Relaxed surfaces of GaPHCl (P-3m1)

Miller indices refer to the conventional cell with roughly a = 3.9 Å, c = 12.5 Å. A slab's termination, or an adsorbate's site, needn't be the most stable one. Unless it was free, the lattice is the bulk crystal's, which may come from another functional.

A (0001) slab (2 Cl, 2 Ga, 2 H and 2 P atoms), relaxed in r2SCAN+rVV10:
8
Lattice="3.8931 0 0 -1.9465 3.3715 0 0 0 25.3294" pbc="T T F"
H 0 2.248 6.965
P 0 2.248 8.382
Ga 1.947 1.124 9.124
Cl 1.947 1.124 11.248
Cl 0 2.248 14.081
Ga 0 2.248 16.205
P 1.947 1.124 16.947
H 1.947 1.124 18.364

A (0001) slab (2 Cl, 2 Ga, 2 H and 2 P atoms), relaxed in r2SCAN+rVV10:
8
Lattice="3.8931 0 0 -1.9465 3.3715 0 0 0 23.4258" pbc="T T F"
Cl 0 2.248 6.858
Ga 0 2.248 8.981
P 1.947 1.124 9.723
H 1.947 1.124 11.14
H 0 2.248 12.286
P 0 2.248 13.702
Ga 1.947 1.124 14.445
Cl 1.947 1.124 16.567

A (0001) slab (4 Cl, 4 Ga, 4 H and 4 P atoms), relaxed in r2SCAN+rVV10 with the first 10 atoms held:
16
Lattice="3.8931 0 0 -1.9465 3.3715 0 0 0 35.7544" pbc="T T F"
H 1.947 1.124 11.243
H 0 2.248 12.183
P 0 2.248 13.593
Ga 1.947 1.124 14.335
Cl 1.947 1.124 16.456
Cl 0 2.248 19.299
Ga 0 2.248 21.419
P 1.947 1.124 22.162
H 1.947 1.124 23.572
H 0 2.248 24.511
Cl 0 2.248 6.958
Ga 0 2.248 9.082
P 1.947 1.124 9.826
P 0 2.248 25.928
Ga 1.947 1.124 26.673
Cl 1.947 1.124 28.796
